Relaxed structures from a DFT study of an adatom of Ti on free-standing monolayer GaSe

They can include metastable forms and reference structures, such as a clean host or a free molecule. Learned potentials proposed many of the starting structures, and made any amorphous part.

A slab (Ga72Se72Ti, charge +2, net moment 2 μB), relaxed in r2SCAN+rVV10:
145
Lattice="22.5035 0 0 -11.2517 19.4886 0 0 0 21" pbc="T T F"
Se 0 2.233 7.396
Se -9.318 18.371 7.402
Se 9.317 18.371 7.401
Se 3.773 2.177 7.475
Se 7.514 2.167 7.511
Se 11.252 2.164 7.515
Se 14.989 2.167 7.511
Se 18.73 2.177 7.475
Se -1.884 5.434 7.496
Se 1.884 5.435 7.497
Se 5.635 5.422 7.51
Se 9.38 5.415 7.513
Se 13.123 5.415 7.514
Se 16.868 5.422 7.51
Se -3.753 8.667 7.517
Se 0 8.67 7.511
Se 3.753 8.667 7.517
Se 7.501 8.661 7.515
Se 11.252 8.657 7.514
Se 15.003 8.661 7.516
Se -5.622 11.904 7.518
Se -1.875 11.91 7.521
Se 1.874 11.91 7.521
Se 5.622 11.904 7.518
Se 9.372 11.897 7.509
Se 13.131 11.897 7.509
Se -7.486 15.139 7.498
Se 7.486 15.139 7.498
Se 11.251 15.131 7.473
Se -3.743 15.153 7.514
Se 0 15.156 7.521
Se 3.743 15.153 7.515
Se -5.603 18.401 7.499
Se -1.869 18.404 7.518
Se 1.869 18.404 7.519
Se 5.602 18.401 7.499
Ga -0.001 0.002 8.319
Ga 3.772 0.007 8.597
Ga 18.731 0.007 8.597
Ga 1.892 3.262 8.593
Ga 20.612 3.261 8.592
Ga 9.373 16.216 8.595
Ga 13.13 16.215 8.594
Ga 7.522 0.007 8.673
Ga 11.251 0.005 8.683
Ga 14.982 0.007 8.673
Ga 5.654 3.263 8.659
Ga 9.389 3.257 8.678
Ga 13.115 3.256 8.678
Ga 16.849 3.263 8.659
Ga 0 6.512 8.656
Ga 3.767 6.509 8.671
Ga 7.515 6.501 8.678
Ga 11.251 6.496 8.68
Ga 14.989 6.501 8.678
Ga 18.736 6.509 8.671
Ga -1.877 9.747 8.681
Ga 1.877 9.747 8.681
Ga 5.63 9.741 8.683
Ga 9.378 9.73 8.677
Ga 13.125 9.73 8.678
Ga 16.873 9.741 8.683
Ga -3.748 12.988 8.682
Ga 0 12.992 8.685
Ga 3.747 12.987 8.682
Ga 7.497 12.971 8.672
Ga 11.251 12.96 8.657
Ga 15.005 12.97 8.672
Ga -5.612 16.231 8.659
Ga -1.87 16.24 8.682
Ga 1.87 16.24 8.683
Ga 5.612 16.232 8.66
Ga 0 0.003 10.721
Ga 3.857 0.077 11.036
Ga 18.645 0.076 11.035
Ga 1.996 3.301 11.032
Ga 20.508 3.3 11.031
Ga 9.388 16.109 11.033
Ga 13.115 16.109 11.033
Ga 7.527 0.011 11.106
Ga 11.251 0.005 11.116
Ga 14.977 0.011 11.107
Ga 5.685 3.282 11.094
Ga 9.393 3.258 11.111
Ga 13.111 3.258 11.112
Ga 16.817 3.283 11.094
Ga 0 6.508 11.085
Ga 3.774 6.513 11.105
Ga 7.518 6.505 11.111
Ga 11.251 6.496 11.113
Ga 14.985 6.505 11.112
Ga 18.729 6.512 11.104
Ga -1.877 9.746 11.113
Ga 1.877 9.746 11.113
Ga 5.63 9.741 11.116
Ga 9.377 9.724 11.111
Ga 13.126 9.724 11.111
Ga 16.873 9.741 11.117
Ga 11.252 12.922 11.093
Ga -3.749 12.989 11.115
Ga 0 12.991 11.118
Ga 3.748 12.988 11.115
Ga 7.497 12.964 11.106
Ga 15.006 12.964 11.105
Ga -5.615 16.234 11.088
Ga -1.872 16.239 11.115
Ga 1.871 16.239 11.115
Ga 5.615 16.235 11.089
Se 0 2.106 12.095
Se -9.43 18.436 12.094
Se 9.43 18.436 12.094
Se -1.873 5.397 12.249
Se 3.776 2.181 12.257
Se 7.512 2.17 12.275
Se 11.251 2.166 12.282
Se 14.991 2.169 12.276
Se 18.727 2.181 12.255
Se 1.873 5.397 12.25
Se 5.635 5.42 12.275
Se 9.379 5.415 12.281
Se 13.124 5.415 12.281
Se 16.868 5.42 12.276
Se 0 8.648 12.272
Se -3.75 8.659 12.281
Se 3.75 8.659 12.281
Se 7.502 8.66 12.282
Se 11.252 8.657 12.28
Se 15.001 8.66 12.283
Se -5.627 11.91 12.281
Se -1.877 11.908 12.28
Se 1.876 11.907 12.281
Se 5.627 11.91 12.281
Se 9.374 11.898 12.274
Se 13.129 11.897 12.275
Se 11.252 15.128 12.254
Se -7.513 15.166 12.253
Se -3.761 15.163 12.274
Se 0 15.158 12.282
Se 3.761 15.163 12.274
Se 7.513 15.166 12.254
Se -5.64 18.411 12.254
Se -1.878 18.406 12.281
Se 1.877 18.406 12.281
Se 5.639 18.411 12.256
Ti 0.001 0 13.604

A slab (Ga72Se72Ti, charge +2, net moment 2 μB), relaxed in r2SCAN+rVV10:
145
Lattice="22.5035 0 0 -11.2517 19.4886 0 0 0 21" pbc="T T F"
Se 0.002 2.204 7.447
Se -7.467 15.14 7.448
Se 7.47 15.14 7.449
Se 11.253 15.136 7.439
Se -9.355 18.418 7.439
Se 9.359 18.418 7.439
Se 3.763 2.181 7.489
Se 7.51 2.17 7.498
Se 11.253 2.168 7.497
Se 14.997 2.17 7.498
Se 18.744 2.181 7.489
Se -1.877 5.425 7.491
Se 1.881 5.425 7.491
Se 5.631 5.418 7.497
Se 9.38 5.414 7.498
Se 13.127 5.414 7.498
Se 16.876 5.418 7.496
Se -3.749 8.663 7.496
Se 0.002 8.665 7.495
Se 3.752 8.663 7.496
Se 7.502 8.658 7.497
Se 11.253 8.655 7.498
Se 15.005 8.658 7.497
Se -5.616 11.902 7.492
Se -1.871 11.909 7.496
Se 1.875 11.909 7.496
Se 5.62 11.902 7.492
Se 9.371 11.894 7.49
Se 13.136 11.894 7.489
Se -3.738 15.156 7.492
Se 0.002 15.158 7.497
Se 3.741 15.156 7.491
Se -5.606 18.409 7.489
Se -1.869 18.408 7.497
Se 1.872 18.408 7.497
Se 5.61 18.408 7.489
Ga 0.002 0.027 8.52
Ga -9.352 16.228 8.52
Ga 9.356 16.228 8.52
Ga 3.771 0.011 8.598
Ga 18.736 0.011 8.598
Ga -1.88 3.268 8.635
Ga 1.883 3.268 8.635
Ga -7.486 12.978 8.635
Ga 7.49 12.978 8.635
Ga 11.254 12.972 8.598
Ga -5.604 16.238 8.635
Ga 5.607 16.237 8.635
Ga 7.525 0.012 8.657
Ga 11.254 0.008 8.661
Ga 14.982 0.012 8.657
Ga 5.648 3.263 8.657
Ga 9.387 3.254 8.663
Ga 13.12 3.254 8.662
Ga 16.859 3.263 8.657
Ga -3.756 6.504 8.659
Ga 0.002 6.507 8.655
Ga 3.759 6.504 8.659
Ga 7.509 6.494 8.661
Ga 11.253 6.487 8.663
Ga 14.998 6.493 8.661
Ga -5.622 9.736 8.659
Ga -1.873 9.745 8.66
Ga 1.876 9.745 8.66
Ga 5.625 9.736 8.659
Ga 9.376 9.72 8.657
Ga 13.131 9.72 8.657
Ga -3.74 12.988 8.655
Ga 0.002 12.992 8.66
Ga 3.744 12.988 8.655
Ga -1.865 16.244 8.659
Ga 1.868 16.244 8.659
Ga 0.002 0.105 10.943
Ga -9.286 16.19 10.943
Ga 9.289 16.19 10.944
Ga 3.926 0.101 11.036
Ga 18.582 0.101 11.036
Ga 11.254 12.794 11.037
Ga 7.544 0.017 11.092
Ga 11.254 0.009 11.095
Ga 14.963 0.018 11.092
Ga -1.889 3.276 11.068
Ga 1.892 3.276 11.068
Ga 5.662 3.276 11.092
Ga 9.39 3.256 11.096
Ga 13.117 3.256 11.096
Ga 16.844 3.276 11.091
Ga -3.756 6.505 11.091
Ga 0.002 6.507 11.087
Ga 3.759 6.505 11.091
Ga 7.51 6.493 11.095
Ga 11.254 6.484 11.096
Ga 14.997 6.493 11.095
Ga -5.621 9.736 11.091
Ga -1.872 9.746 11.092
Ga 1.876 9.746 11.092
Ga 5.624 9.736 11.092
Ga 9.372 9.701 11.092
Ga 13.135 9.701 11.092
Ga -7.483 12.966 11.069
Ga -3.741 12.988 11.087
Ga 0.002 12.992 11.092
Ga 3.744 12.988 11.087
Ga 7.487 12.966 11.069
Ga -5.593 16.241 11.069
Ga -1.864 16.243 11.092
Ga 1.867 16.243 11.092
Ga 5.596 16.241 11.069
Se 11.253 15.177 12.125
Se -9.391 18.398 12.123
Se 9.395 18.397 12.124
Se 0.002 2.161 12.224
Se -7.504 15.161 12.224
Se 7.507 15.162 12.224
Se 3.758 2.183 12.256
Se 7.51 2.171 12.263
Se 11.254 2.167 12.265
Se 14.997 2.171 12.263
Se 18.748 2.183 12.256
Se -1.874 5.412 12.251
Se 1.877 5.412 12.251
Se 5.63 5.421 12.264
Se 9.379 5.414 12.265
Se 13.128 5.414 12.265
Se 16.877 5.421 12.264
Se -3.748 8.663 12.259
Se 0.002 8.661 12.257
Se 3.751 8.663 12.26
Se 7.498 8.657 12.264
Se 11.254 8.654 12.263
Se 15.009 8.657 12.264
Se -5.626 11.911 12.251
Se -1.874 11.911 12.257
Se 1.878 11.911 12.257
Se 5.63 11.912 12.252
Se 9.367 11.897 12.257
Se 13.14 11.897 12.257
Se -3.751 15.16 12.251
Se 0.002 15.158 12.26
Se 3.754 15.16 12.252
Se -5.607 18.404 12.257
Se -1.867 18.405 12.264
Se 1.87 18.405 12.264
Se 5.61 18.404 12.256
Ti 11.254 17.324 13.561

A slab (Ga72Se72Ti, net moment 2 μB), relaxed in r2SCAN+rVV10:
145
Lattice="22.5035 0 0 -11.2517 19.4886 0 0 0 21" pbc="T T F"
Se -0.011 2.196 7.493
Se 3.749 2.16 7.539
Se 15.005 2.16 7.538
Se 18.765 2.195 7.492
Se -1.875 5.446 7.535
Se 1.878 5.432 7.537
Se 5.628 5.41 7.542
Se 9.377 5.406 7.547
Se 13.126 5.41 7.541
Se 16.876 5.432 7.537
Se -3.754 8.69 7.539
Se 0.004 8.689 7.539
Se 3.755 8.673 7.543
Se 14.999 8.673 7.543
Se -9.37 18.379 7.53
Se 5.62 18.378 7.53
Se 9.377 18.359 7.543
Se 7.5 2.158 7.552
Se 11.254 2.158 7.551
Se 7.503 8.659 7.557
Se 11.25 8.659 7.557
Se -5.638 11.929 7.564
Se -1.875 11.928 7.553
Se 1.888 11.929 7.564
Se 5.637 11.924 7.565
Se 9.377 11.905 7.562
Se 13.117 11.924 7.565
Se -7.521 15.16 7.569
Se -3.756 15.166 7.558
Se 0.006 15.167 7.558
Se 3.771 15.16 7.569
Se -5.631 18.403 7.558
Se -1.875 18.408 7.56
Se 1.881 18.403 7.557
Se 7.578 15.195 7.762
Se 11.176 15.195 7.762
Ga 0.007 0.013 8.638
Ga 18.748 0.012 8.637
Ga 1.862 3.249 8.654
Ga 5.624 3.245 8.703
Ga 9.377 3.242 8.709
Ga 13.13 3.245 8.702
Ga 16.892 3.249 8.653
Ga -1.875 3.271 8.671
Ga -3.755 6.526 8.69
Ga 0.005 6.526 8.69
Ga 3.761 6.507 8.697
Ga 7.503 6.49 8.708
Ga 11.251 6.49 8.707
Ga 14.993 6.507 8.697
Ga 9.377 9.743 8.722
Ga -5.634 9.76 8.707
Ga -1.875 9.763 8.705
Ga 1.884 9.76 8.707
Ga 5.63 9.751 8.712
Ga 13.124 9.751 8.712
Ga -3.754 13.004 8.717
Ga 0.004 13.004 8.717
Ga 3.767 13.003 8.736
Ga 14.987 13.003 8.736
Ga -5.638 16.238 8.723
Ga -1.875 16.243 8.717
Ga 1.888 16.238 8.722
Ga -7.518 19.478 8.706
Ga -3.756 19.482 8.718
Ga 0.007 19.482 8.718
Ga 3.769 19.478 8.705
Ga 7.516 12.959 8.768
Ga 11.238 12.959 8.768
Ga -9.367 16.247 8.774
Ga 5.618 16.247 8.774
Ga 9.377 16.371 9.018
Ga 7.769 19.469 11.048
Ga 10.984 19.471 11.049
Ga 5.625 3.238 11.135
Ga 9.377 3.237 11.141
Ga 13.129 3.238 11.134
Ga 1.941 3.277 11.087
Ga 16.813 3.277 11.087
Ga -1.875 3.371 11.108
Ga -3.763 6.543 11.12
Ga 0.013 6.543 11.12
Ga 3.76 6.501 11.128
Ga 7.501 6.48 11.139
Ga 11.253 6.48 11.138
Ga 14.994 6.501 11.128
Ga 5.617 9.726 11.145
Ga 13.136 9.726 11.145
Ga -5.635 9.763 11.139
Ga -1.875 9.764 11.137
Ga 1.885 9.763 11.139
Ga -3.753 13.005 11.149
Ga 0.003 13.005 11.148
Ga -1.875 16.244 11.148
Ga -7.581 19.459 11.135
Ga -3.769 19.48 11.149
Ga 0.02 19.48 11.149
Ga 3.832 19.459 11.135
Ga 9.377 9.724 11.156
Ga 7.493 12.909 11.185
Ga 11.26 12.91 11.185
Ga 3.766 13.003 11.17
Ga 14.987 13.003 11.17
Ga -5.638 16.239 11.156
Ga 1.889 16.239 11.155
Ga 5.637 16.246 11.199
Ga 13.117 16.247 11.199
Ga 9.376 16.299 11.542
Se 3.735 2.154 12.289
Se 7.495 2.161 12.302
Se 11.259 2.161 12.302
Se 15.019 2.154 12.288
Se -0.015 2.295 12.322
Se 18.769 2.294 12.322
Se 1.873 5.418 12.276
Se 5.619 5.401 12.295
Se 9.377 5.4 12.301
Se 13.134 5.401 12.295
Se 16.881 5.418 12.275
Se -1.875 5.505 12.289
Se 3.74 8.647 12.302
Se 7.494 8.636 12.302
Se 11.26 8.636 12.302
Se 15.013 8.647 12.302
Se -3.758 8.689 12.297
Se 0.008 8.689 12.297
Se -5.626 11.92 12.308
Se -1.875 11.921 12.304
Se 1.876 11.92 12.308
Se 5.6 11.858 12.338
Se 13.153 11.858 12.338
Se -7.494 15.166 12.342
Se -3.75 15.168 12.31
Se 0.001 15.168 12.31
Se 3.745 15.166 12.342
Se -5.666 18.413 12.298
Se -1.875 18.41 12.304
Se 1.917 18.413 12.297
Se -9.514 18.455 12.258
Se 5.765 18.455 12.257
Se 9.377 11.854 12.36
Se 7.426 15.032 12.358
Se 11.327 15.033 12.357
Ti 20.628 0.559 12.992
Se 9.376 17.721 13.508

A slab (Ga72Se72Ti, net moment 4 μB), relaxed in r2SCAN+rVV10:
145
Lattice="22.5035 0 0 -11.2517 19.4886 0 0 0 21" pbc="T T F"
Se 0.001 2.18 7.397
Se 3.756 2.169 7.359
Se 7.5 2.166 7.372
Se 11.251 2.165 7.365
Se 15.003 2.165 7.371
Se 18.747 2.169 7.356
Se -1.872 5.424 7.367
Se 1.873 5.424 7.368
Se 5.625 5.413 7.373
Se 9.377 5.414 7.365
Se 13.127 5.414 7.365
Se 16.878 5.414 7.371
Se -3.75 8.664 7.367
Se 0.001 8.666 7.372
Se 3.751 8.664 7.369
Se 7.5 8.662 7.367
Se 11.251 8.662 7.365
Se 15.003 8.663 7.365
Se -5.624 11.909 7.368
Se -1.874 11.911 7.369
Se 1.875 11.911 7.369
Se 5.624 11.909 7.369
Se 9.377 11.911 7.373
Se 13.127 11.911 7.372
Se -7.491 15.155 7.367
Se -3.747 15.156 7.372
Se 0 15.157 7.369
Se 3.748 15.156 7.373
Se 7.491 15.155 7.368
Se 11.251 15.151 7.357
Se -9.364 18.399 7.397
Se -5.618 18.399 7.368
Se -1.874 18.405 7.368
Se 1.874 18.405 7.368
Se 5.618 18.398 7.367
Se 9.365 18.399 7.399
Ga 0.001 0.001 8.498
Ga 3.775 0.012 8.532
Ga 7.506 0 8.53
Ga 11.252 0.001 8.527
Ga 14.998 -0.001 8.529
Ga 18.728 0.014 8.531
Ga 5.625 3.248 8.533
Ga 9.379 3.25 8.526
Ga 13.125 3.25 8.525
Ga 16.878 3.249 8.531
Ga 1.898 3.263 8.533
Ga 20.605 3.263 8.532
Ga -3.752 6.501 8.529
Ga 0 6.503 8.529
Ga 3.752 6.501 8.53
Ga 7.503 6.498 8.527
Ga 11.252 6.497 8.524
Ga 15.001 6.498 8.525
Ga -5.626 9.745 8.527
Ga -1.875 9.748 8.53
Ga 1.876 9.748 8.53
Ga 5.626 9.744 8.529
Ga 9.376 9.742 8.527
Ga 13.127 9.742 8.526
Ga -7.498 12.989 8.529
Ga -3.748 12.991 8.529
Ga 0 12.993 8.53
Ga 3.748 12.991 8.531
Ga 7.498 12.99 8.531
Ga 11.252 12.993 8.533
Ga -5.621 16.238 8.53
Ga -1.873 16.24 8.53
Ga 1.873 16.24 8.53
Ga 5.621 16.238 8.53
Ga 9.374 16.214 8.533
Ga 13.128 16.213 8.53
Ga 0.002 0.001 10.919
Ga 3.792 0.034 10.965
Ga 7.513 0 10.961
Ga 11.252 0 10.959
Ga 14.992 0 10.961
Ga 18.711 0.033 10.964
Ga 13.121 3.25 10.957
Ga 1.925 3.269 10.965
Ga 5.641 3.257 10.968
Ga 9.383 3.25 10.957
Ga 16.864 3.257 10.967
Ga 20.579 3.267 10.964
Ga -3.756 6.506 10.96
Ga 0 6.496 10.961
Ga 3.756 6.507 10.962
Ga 7.505 6.501 10.958
Ga 11.252 6.497 10.956
Ga 14.999 6.501 10.957
Ga -5.625 9.745 10.959
Ga -1.877 9.747 10.961
Ga 1.877 9.747 10.962
Ga 5.626 9.745 10.961
Ga 9.375 9.739 10.958
Ga 13.129 9.739 10.957
Ga -7.495 12.983 10.961
Ga -3.749 12.99 10.961
Ga 0 12.993 10.962
Ga 3.75 12.99 10.962
Ga 7.495 12.984 10.963
Ga 11.252 12.976 10.968
Ga -5.625 16.241 10.961
Ga -1.872 16.241 10.961
Ga 1.873 16.241 10.962
Ga 5.626 16.242 10.962
Ga 9.385 16.186 10.966
Ga 13.12 16.187 10.963
Se 0 2.214 12.144
Se 7.513 2.166 12.121
Se 11.252 2.166 12.12
Se 14.992 2.166 12.12
Se 18.732 2.178 12.15
Se -1.883 5.425 12.127
Se 1.883 5.426 12.128
Se 5.631 5.423 12.121
Se 9.379 5.415 12.118
Se 13.126 5.415 12.117
Se 16.873 5.423 12.12
Se -3.753 8.667 12.123
Se 0 8.662 12.119
Se 3.753 8.667 12.125
Se 7.501 8.662 12.121
Se 11.252 8.66 12.118
Se 15.003 8.662 12.12
Se -5.622 11.905 12.123
Se -1.874 11.911 12.122
Se 1.874 11.911 12.123
Se 5.623 11.906 12.125
Se 9.371 11.901 12.121
Se 13.133 11.9 12.12
Se -7.494 15.145 12.126
Se 7.495 15.146 12.129
Se -3.75 15.158 12.119
Se 0 15.156 12.123
Se 3.75 15.158 12.12
Se -9.332 18.38 12.143
Se -5.611 18.407 12.126
Se -1.869 18.405 12.124
Se 1.87 18.406 12.123
Se 5.611 18.407 12.128
Se 9.335 18.382 12.14
Se 3.772 2.178 12.151
Se 11.253 15.133 12.152
Ti 0.003 -0.002 13.644

A slab (Ga72Se72Ti, charge +1, net moment 3 μB), relaxed in r2SCAN+rVV10:
145
Lattice="22.5035 0 0 -11.2517 19.4886 0 0 0 21" pbc="T T F"
Se 0 2.198 7.445
Se -9.348 18.39 7.444
Se 9.349 18.39 7.447
Se 3.762 2.172 7.455
Se 7.507 2.168 7.471
Se 11.252 2.166 7.469
Se 14.998 2.168 7.471
Se 18.742 2.172 7.455
Se -1.88 5.426 7.464
Se 1.88 5.426 7.464
Se 5.631 5.417 7.471
Se 9.379 5.415 7.469
Se 13.125 5.415 7.469
Se 16.873 5.417 7.471
Se -3.751 8.666 7.468
Se 0 8.666 7.471
Se 3.752 8.666 7.468
Se 7.502 8.662 7.469
Se 11.252 8.659 7.468
Se 15.002 8.662 7.469
Se -5.623 11.907 7.468
Se -1.874 11.911 7.472
Se 1.875 11.911 7.472
Se 5.623 11.907 7.468
Se 9.376 11.905 7.471
Se 13.128 11.904 7.47
Se -7.492 15.148 7.464
Se 7.492 15.148 7.463
Se 11.252 15.146 7.454
Se -3.747 15.156 7.47
Se 0 15.157 7.472
Se 3.747 15.156 7.471
Se -5.612 18.404 7.464
Se -1.871 18.405 7.468
Se 1.872 18.405 7.469
Se 5.613 18.404 7.464
Ga 0.001 0.001 8.487
Ga 3.772 0.008 8.603
Ga 7.516 0.004 8.629
Ga 11.252 0.003 8.632
Ga 14.989 0.003 8.629
Ga 18.73 0.009 8.604
Ga 1.893 3.264 8.603
Ga 5.639 3.256 8.627
Ga 9.383 3.253 8.631
Ga 13.121 3.253 8.631
Ga 16.865 3.256 8.627
Ga 20.61 3.263 8.603
Ga 0 6.505 8.624
Ga 3.76 6.507 8.628
Ga 7.509 6.5 8.631
Ga 11.252 6.497 8.632
Ga 14.995 6.5 8.631
Ga 18.743 6.507 8.628
Ga -1.877 9.747 8.632
Ga 1.877 9.747 8.632
Ga 5.628 9.743 8.631
Ga 9.378 9.736 8.631
Ga 13.126 9.736 8.63
Ga 16.876 9.743 8.631
Ga -3.749 12.99 8.632
Ga 0 12.993 8.634
Ga 3.749 12.99 8.632
Ga 7.497 12.979 8.629
Ga 11.252 12.978 8.626
Ga 15.007 12.979 8.628
Ga -5.618 16.236 8.624
Ga -1.872 16.241 8.632
Ga 1.872 16.241 8.633
Ga 5.619 16.237 8.625
Ga 9.372 16.217 8.603
Ga 13.131 16.218 8.602
Ga 0.003 0.002 10.895
Ga 3.824 0.048 11.037
Ga 18.678 0.048 11.037
Ga 1.955 3.289 11.037
Ga 20.55 3.289 11.037
Ga 9.381 16.151 11.037
Ga 13.123 16.153 11.036
Ga 7.523 0.004 11.061
Ga 11.252 0.003 11.064
Ga 14.981 0.004 11.061
Ga 5.657 3.266 11.062
Ga 9.386 3.255 11.063
Ga 13.118 3.255 11.063
Ga 16.847 3.266 11.062
Ga 0 6.505 11.055
Ga 3.765 6.514 11.06
Ga 7.512 6.502 11.063
Ga 11.252 6.497 11.064
Ga 14.992 6.502 11.063
Ga 18.739 6.514 11.06
Ga -1.877 9.747 11.064
Ga 1.877 9.748 11.064
Ga 5.629 9.743 11.063
Ga 9.377 9.733 11.063
Ga 13.127 9.733 11.063
Ga 16.875 9.743 11.063
Ga -3.749 12.99 11.064
Ga 0 12.993 11.065
Ga 3.749 12.99 11.064
Ga 7.494 12.972 11.061
Ga 11.252 12.957 11.061
Ga 15.01 12.972 11.06
Ga -5.618 16.237 11.055
Ga -1.872 16.241 11.064
Ga 1.872 16.241 11.065
Ga 5.619 16.237 11.056
Se 0 2.215 12.156
Se 3.768 2.176 12.237
Se 7.51 2.167 12.226
Se 11.252 2.166 12.229
Se 14.994 2.167 12.226
Se 18.736 2.176 12.238
Se -1.883 5.423 12.22
Se 1.883 5.423 12.22
Se 5.632 5.421 12.226
Se 9.379 5.415 12.229
Se 13.125 5.415 12.228
Se 16.872 5.421 12.226
Se -3.753 8.667 12.229
Se 0 8.659 12.223
Se 3.753 8.666 12.229
Se 7.502 8.662 12.228
Se 11.252 8.66 12.228
Se 15.002 8.662 12.228
Se -5.623 11.906 12.228
Se -1.875 11.91 12.227
Se 1.875 11.91 12.228
Se 5.624 11.906 12.229
Se 9.374 11.902 12.225
Se 13.131 11.901 12.225
Se -7.497 15.147 12.219
Se 7.497 15.147 12.221
Se 11.252 15.138 12.238
Se -3.753 15.159 12.224
Se 0 15.158 12.228
Se 3.753 15.159 12.224
Se -9.334 18.382 12.157
Se -5.614 18.408 12.219
Se -1.87 18.406 12.229
Se 1.87 18.406 12.229
Se 5.614 18.408 12.221
Se 9.335 18.382 12.153
Ti -0.001 0 13.556

A slab (Ga72Se72Ti, charge +1, net moment 1 μB), relaxed in r2SCAN+rVV10:
145
Lattice="22.5035 0 0 -11.2517 19.4886 0 0 0 21" pbc="T T F"
Se 13.11 5.413 7.838
Se 11.242 8.657 7.843
Se 15.001 8.67 7.831
Se 9.366 11.897 7.839
Se 13.133 11.906 7.83
Se 5.571 18.375 7.761
Se 3.727 2.161 7.892
Se 7.48 2.163 7.87
Se 11.237 2.166 7.855
Se 14.994 2.175 7.876
Se 18.735 2.175 7.865
Se -1.883 5.401 7.922
Se 1.859 5.396 7.894
Se 5.609 5.404 7.875
Se 9.359 5.409 7.852
Se 16.87 5.422 7.894
Se 3.738 8.646 7.872
Se 7.487 8.65 7.853
Se -3.75 8.662 7.867
Se -0.004 8.659 7.869
Se -5.623 11.911 7.857
Se -1.873 11.908 7.864
Se 1.874 11.905 7.86
Se 5.62 11.898 7.857
Se 3.746 15.146 7.853
Se 7.507 15.148 7.882
Se -7.501 15.158 7.866
Se -3.751 15.159 7.863
Se -0.002 15.156 7.856
Se 11.252 15.151 7.899
Se -9.392 18.405 7.921
Se -5.631 18.403 7.867
Se -1.88 18.407 7.858
Se 1.861 18.408 7.852
Se 9.369 18.391 7.873
Se -0.051 2.135 8.001
Ga 7.412 19.447 8.948
Ga 11.244 0.003 9.019
Ga 1.859 3.239 9.037
Ga 5.618 3.248 9.04
Ga 9.364 3.25 9.019
Ga 13.101 3.26 9.016
Ga 16.867 3.25 9.023
Ga -3.763 6.517 9.048
Ga 0.002 6.512 9.046
Ga 3.746 6.491 9.041
Ga 7.494 6.492 9.022
Ga 11.236 6.494 9.006
Ga 14.964 6.519 9.002
Ga -1.878 9.75 9.03
Ga 1.873 9.748 9.028
Ga 5.621 9.734 9.021
Ga 9.367 9.733 9.006
Ga 13.121 9.742 8.995
Ga 16.868 9.746 9.014
Ga 11.251 12.949 9.002
Ga -3.749 12.993 9.022
Ga 0.002 12.994 9.022
Ga 3.75 12.986 9.021
Ga 7.498 12.965 9.019
Ga 14.999 12.983 9.014
Ga -9.364 16.22 9.048
Ga -5.622 16.235 9.028
Ga -1.873 16.241 9.021
Ga 1.872 16.239 9.012
Ga 5.612 16.246 8.997
Ga 9.372 16.236 9.032
Ga -7.486 19.482 9.044
Ga -3.749 19.484 9.026
Ga 3.746 19.475 8.995
Ga 20.557 3.249 9.084
Ga 11.217 19.426 9.086
Ga 11.263 0.005 11.45
Ga 18.81 0.039 11.374
Ga 13.087 3.266 11.447
Ga 11.233 6.496 11.439
Ga 14.94 6.552 11.427
Ga 9.366 9.729 11.439
Ga 13.12 9.739 11.428
Ga 16.866 9.755 11.447
Ga 11.271 12.908 11.427
Ga 7.498 12.951 11.45
Ga 15.007 12.976 11.447
Ga 1.884 16.245 11.444
Ga 5.634 16.263 11.431
Ga 3.771 19.484 11.43
Ga 1.984 3.309 11.466
Ga 5.636 3.254 11.475
Ga 9.366 3.252 11.452
Ga 16.759 3.329 11.462
Ga 20.547 3.377 11.519
Ga -3.773 6.545 11.478
Ga 3.761 6.502 11.476
Ga 7.499 6.495 11.454
Ga 0.024 6.556 11.472
Ga 5.624 9.734 11.453
Ga -1.874 9.762 11.463
Ga 1.885 9.77 11.46
Ga -3.743 12.996 11.452
Ga 0.009 13.002 11.454
Ga 3.761 13.001 11.452
Ga 9.393 16.102 11.472
Ga -9.342 16.196 11.478
Ga -5.608 16.232 11.461
Ga -1.862 16.243 11.453
Ga 11.325 19.35 11.52
Ga -7.436 19.478 11.469
Ga -3.723 19.484 11.457
Se 7.5 2.16 12.625
Se 11.236 2.168 12.617
Se 14.961 2.163 12.611
Se 5.628 5.414 12.634
Se 9.368 5.413 12.614
Se 13.106 5.426 12.609
Se 16.806 5.495 12.598
Se -3.759 8.695 12.632
Se 0.014 8.702 12.637
Se 3.746 8.663 12.626
Se 7.497 8.655 12.615
Se 11.246 8.659 12.595
Se 14.984 8.686 12.612
Se -5.62 11.912 12.611
Se -1.867 11.923 12.619
Se 1.888 11.93 12.62
Se 5.621 11.896 12.618
Se 9.378 11.885 12.611
Se 13.141 11.88 12.612
Se -7.473 15.132 12.631
Se 7.479 15.125 12.613
Se 11.292 15.051 12.6
Se -3.734 15.157 12.618
Se 0.015 15.166 12.614
Se 3.77 15.176 12.602
Se -5.582 18.397 12.635
Se -1.852 18.406 12.619
Se 1.899 18.414 12.601
Se 5.678 18.439 12.587
Se -0.06 2.128 12.681
Se 3.753 2.154 12.662
Se 1.867 5.419 12.663
Se -1.848 5.517 12.659
Se -9.268 18.377 12.658
Se 18.63 2.649 12.977
Se 9.751 18.053 12.994
Ti 20.253 0.86 13.239
